Relaxed structures from a DFT study of interstitial W in GaN (P63mc)

They can include metastable forms, forms that only their symmetry keeps from distorting, and reference structures, such as a clean host or a free molecule. Many lattices were held, and may come from another functional. Learned potentials proposed many of the starting structures, and made any amorphous part.

A supercell with the defect (78 Ga, 78 N and 1 W atoms, charge +3, net moment 3 μB), relaxed in HSE06:
157
Lattice="11.1438 -2.7574 5.1846 -1.592 -8.2721 10.3692 6.3679 -5.5148 -10.3692" pbc="T T T"
N 8.015 -6.43 -8.472
Ga 6.348 -7.373 -7.782
N 12.735 -7.351 -5.829
N 6.373 -7.342 -5.846
N 4.77 -4.606 -5.833
N 9.541 -7.369 -5.741
Ga 6.353 -9.182 -5.2
Ga 4.769 -6.44 -5.188
Ga 7.947 -6.444 -5.155
Ga 11.158 -6.437 -5.158
N 6.344 -9.166 -3.25
N 6.378 -3.737 -3.269
N 9.571 -9.192 -3.221
N 12.744 -9.188 -3.231
N 15.931 -9.193 -3.246
N 4.767 -6.43 -3.237
N 7.959 -6.448 -3.22
N 11.151 -6.432 -3.217
N 3.175 -3.692 -3.231
Ga 7.944 -10.036 -2.657
Ga 4.772 -10.101 -2.593
Ga 11.163 -10.098 -2.582
Ga 14.327 -10.115 -2.592
Ga 12.738 -7.354 -2.589
Ga 15.898 -7.36 -2.594
Ga 6.353 -7.337 -2.589
Ga 9.562 -7.348 -2.594
Ga 4.771 -4.606 -2.594
Ga 7.977 -4.625 -2.584
N 7.948 -9.929 -0.699
N 6.409 -12.894 -0.599
N 4.784 -10.112 -0.633
N 11.142 -10.121 -0.63
N 14.327 -10.116 -0.643
N 3.185 -7.353 -0.633
N 12.738 -7.36 -0.639
N 6.35 -7.311 -0.638
N 9.563 -7.33 -0.646
N 4.764 -4.571 -0.641
N 7.967 -4.609 -0.642
N 11.145 -4.591 -0.631
N 3.139 -1.817 -0.636
Ga 7.907 -11.651 -0.144
Ga 1.302 -1.025 -0.148
Ga 4.749 -11.934 0.02
Ga 11.168 -11.942 0.031
Ga 14.329 -11.947 -0.001
Ga 3.183 -9.186 0.013
Ga 12.745 -9.194 0.003
Ga 6.318 -9.115 0.008
Ga 9.598 -9.135 -0.001
Ga 14.325 -6.454 -0.008
Ga 4.759 -6.417 0.006
Ga 7.967 -6.434 -0.002
Ga 11.154 -6.432 -0.015
Ga 3.179 -3.693 0.027
Ga 6.383 -3.718 0
W 8.145 -13.896 0.786
N 7.984 -12.008 1.902
N 9.558 -9.208 1.943
N 11.136 -6.459 1.939
N 7.957 -6.437 1.949
N 6.347 -3.668 1.94
N 9.515 -3.667 1.934
N 4.764 -11.942 1.966
N 11.168 -11.94 1.973
N 14.33 -11.948 1.953
N 3.188 -9.191 1.974
N 6.374 -9.21 1.957
N 12.741 -9.194 1.955
N 1.601 -6.441 1.968
N 4.773 -6.444 1.961
N 3.18 -3.702 1.968
N 9.497 -14.673 2.122
Ga 11.068 -4.628 2.513
Ga 12.761 -12.868 2.608
Ga 6.303 -12.834 2.649
Ga 4.768 -10.098 2.61
Ga 7.976 -10.098 2.586
Ga 11.163 -10.097 2.607
Ga 14.329 -10.113 2.596
Ga 3.186 -7.358 2.611
Ga 6.371 -7.351 2.586
Ga 9.539 -7.362 2.587
Ga 12.723 -7.369 2.594
Ga 1.58 -4.616 2.602
Ga 4.783 -4.616 2.598
Ga 7.936 -4.598 2.582
Ga 6.363 -1.837 2.579
Ga 3.194 -1.964 2.744
Ga 9.67 -12.815 2.751
N 14.332 -15.629 4.548
N 7.968 -10.138 4.519
N 6.366 -7.356 4.533
N 9.525 -7.386 4.537
N 10.979 -4.684 4.474
N 4.765 -4.599 4.546
N 7.913 -4.605 4.533
N 6.38 -12.881 4.553
N 12.743 -12.866 4.559
N 9.568 -12.845 4.638
N 1.603 -10.109 4.597
N 4.779 -10.117 4.58
N 11.154 -10.111 4.556
N 3.184 -7.362 4.593
N 12.734 -7.345 4.552
N 1.586 -4.591 4.555
Ga 6.399 -9.184 5.146
Ga 12.728 -14.7 5.191
Ga 4.766 -11.979 5.163
Ga 7.958 -11.945 5.221
Ga 11.179 -11.931 5.24
Ga 3.194 -9.196 5.196
Ga 9.554 -9.213 5.184
Ga 12.744 -9.195 5.196
Ga 11.105 -6.505 5.183
Ga 1.581 -6.424 5.174
Ga 4.792 -6.431 5.175
Ga 7.951 -6.439 5.179
Ga 3.185 -3.704 5.214
Ga 6.346 -3.671 5.185
Ga 9.458 -3.676 5.179
N 12.735 -14.7 7.146
N 6.435 -9.174 7.091
N 9.573 -9.192 7.134
N 4.793 -6.423 7.137
N 7.964 -6.432 7.132
N 11.149 -6.435 7.13
N 7.959 -11.947 7.158
N 11.161 -11.947 7.18
N 1.566 -6.401 7.152
N 3.208 -9.203 7.309
Ga 4.95 -10.206 7.632
Ga 1.501 -10.152 7.691
Ga 3.18 -7.252 7.695
Ga 9.559 -12.869 7.784
Ga 12.746 -12.87 7.803
Ga 8.002 -10.108 7.784
Ga 11.153 -10.107 7.789
Ga 6.384 -7.35 7.772
Ga 9.546 -7.357 7.775
Ga -0.016 -7.347 7.756
Ga 3.369 -9.298 9.507
N 4.943 -10.202 9.615
N 7.988 -10.103 9.731
N 11.149 -10.104 9.745
N 6.357 -7.358 9.727
N 9.547 -7.352 9.726
N 3.148 -7.325 9.737
Ga 7.953 -11.943 10.351
Ga 11.13 -11.939 10.352
Ga 6.419 -9.183 10.374
Ga 9.562 -9.182 10.377
N 11.098 -11.944 12.332
N 6.357 -9.186 12.318
N 9.548 -9.188 12.342
Ga 7.947 -10.112 12.959
